Relaxed crystal structures

Sr2Ru3O9(OH) (Cm), relaxed in r2SCAN:
{"group": "Cm", "cell": {"a": 11.152, "b": 5.636, "c": 6.505, "beta": 104.74}, "sites": [["Sr", "2a", 0.17, 0.5, 0.645], ["Sr", "2a", 0.8263, 0.5, 0.356], ["Ru", "2a", -0.0097, 0, 0.5075], ["Ru", "4b", 0.0004, 0.2324, 0.011], ["O", "4b", 0.0151, 0.2462, 0.3175], ["O", "4b", 0.9892, 0.2493, 0.7077], ["O", "2a", 0.1349, 0, 0.0544], ["O", "2a", 0.867, 0, 0.9596], ["O", "2a", 0.1099, 0.5, 0.0378], ["O", "2a", 0.8868, 0.5, 0.986], ["O", "2a", 0.189, 0, 0.6138], ["O", "2a", 0.8209, 0, 0.4169], ["H", "2a", 0.2246, 0, 0.7668]]}

Sr3RuO6 (P21/c), relaxed in r2SCAN:
{"group": "P2_1/n", "cell": {"a": 5.814, "b": 6.033, "c": 8.294, "beta": 89.54}, "sites": [["Ru", "2a", 0, 0, 0], ["Sr", "2d", 0, 0, 0.5], ["Sr", "4e", 0.5169, 0.9449, 0.2475], ["O", "4e", 0.0993, 0.0384, 0.2175], ["O", "4e", 0.7319, 0.1779, 0.0492], ["O", "4e", 0.1674, 0.263, 0.9401]]}

LuRuO4 (P2/c), relaxed in r2SCAN:
{"group": "P2/c", "cell": {"a": 4.918, "b": 5.473, "c": 5.275, "beta": 97.07}, "sites": [["Lu", "2e", 0, 0.2085, 0.25], ["Ru", "2f", 0.5, 0.6636, 0.25], ["O", "4g", 0.2792, 0.4112, 0.0287], ["O", "4g", 0.2461, 0.8944, 0.1075]]}

LuRuO4 (Cm), relaxed in r2SCAN:
{"group": "Cm", "cell": {"a": 14.441, "b": 3.707, "c": 5.303, "beta": 93.2}, "sites": [["Lu", "2a", 0, 0, 0], ["Lu", "2a", 0.3537, 0, 0.5269], ["Ru", "2a", 0.5768, 0, 0.446], ["Ru", "2a", 0.7475, 0, 0.9824], ["O", "2a", 0.0701, 0, 0.425], ["O", "2a", 0.248, 0, 0.9706], ["O", "2a", 0.455, 0, 0.2289], ["O", "2a", 0.4951, 0, 0.7246], ["O", "2a", 0.6199, 0, 0.0943], ["O", "2a", 0.6909, 0, 0.6241], ["O", "2a", 0.8118, 0, 0.2995], ["O", "2a", 0.8637, 0, 0.7937]]}

LuRuO4 (C2/c), relaxed in r2SCAN:
{"group": "I2/a", "cell": {"a": 4.963, "b": 10.627, "c": 5.31, "beta": 99.65}, "sites": [["Lu", "4e", 0.25, 0.8646, 0], ["Ru", "4e", 0.25, 0.0853, 0.5], ["O", "8f", -0.0066, 0.9616, 0.2569], ["O", "8f", 0.0031, 0.2051, 0.3517]]}

SrRu2O6 (C2/m), relaxed in r2SCAN:
{"group": "C2/m", "cell": {"a": 9.79, "b": 3.894, "c": 7.439, "beta": 116.3}, "sites": [["Sr", "2a", 0, 0, 0], ["Ru", "4i", 0.8267, 0, 0.4053], ["O", "4i", 0.983, 0, 0.3269], ["O", "4i", 0.6734, 0, 0.1523], ["O", "4i", 0.3054, 0, 0.4422]]}

SrRuO4 (Cmc21), relaxed in r2SCAN:
{"group": "Cmc2_1", "cell": {"a": 3.87, "b": 14.205, "c": 6.082}, "sites": [["Sr", "4a", 0.5, 0.3571, 0.411], ["Ru", "4a", 0, 0.3949, -0.0779], ["O", "4a", 0, 0.3193, 0.1583], ["O", "4a", 0, 0.3268, 0.6785], ["O", "4a", 0, 0.4809, 0.394], ["O", "4a", 0.5, 0.3982, -0.0664]]}

LuRuO4 (P21212), relaxed in r2SCAN:
{"group": "P2_12_12", "cell": {"a": 5.2, "b": 4.698, "c": 5.873}, "sites": [["Ru", "2a", 0, 0, 0.904], ["Lu", "2b", 0, 0.5, 0.41], ["O", "4c", 0.1863, 0.2576, 0.1154], ["O", "4c", 0.1514, 0.2204, 0.6634]]}

LuRuO4 (C2/c), relaxed in r2SCAN:
{"group": "C2/c", "cell": {"a": 11.082, "b": 4.95, "c": 5.253, "beta": 108.43}, "sites": [["Lu", "4e", 0, 0.2423, 0.25], ["Ru", "4c", 0.25, 0.25, 0], ["O", "8f", 0.164, 0.0409, 0.6626], ["O", "8f", 0.0988, 0.4219, 0.9741]]}
